Relaxed crystal structures

LiAg5I6 (P3m1), relaxed in r2SCAN+rVV10:
{"group": "P3m1", "cell": {"a": 4.48, "c": 22.095}, "sites": [["Li", "1a", 0, 0, 0], ["Ag", "1a", 0, 0, 0.3251], ["Ag", "1a", 0, 0, 0.6597], ["Ag", "1b", "1/3", "2/3", 0.5893], ["Ag", "1b", "1/3", "2/3", 0.9175], ["Ag", "1c", "2/3", "1/3", 0.2547], ["I", "1a", 0, 0, 0.1957], ["I", "1a", 0, 0, 0.5303], ["I", "1a", 0, 0, 0.8683], ["I", "1b", "1/3", "2/3", 0.0447], ["I", "1b", "1/3", "2/3", 0.7187], ["I", "1c", "2/3", "1/3", 0.3841]]}
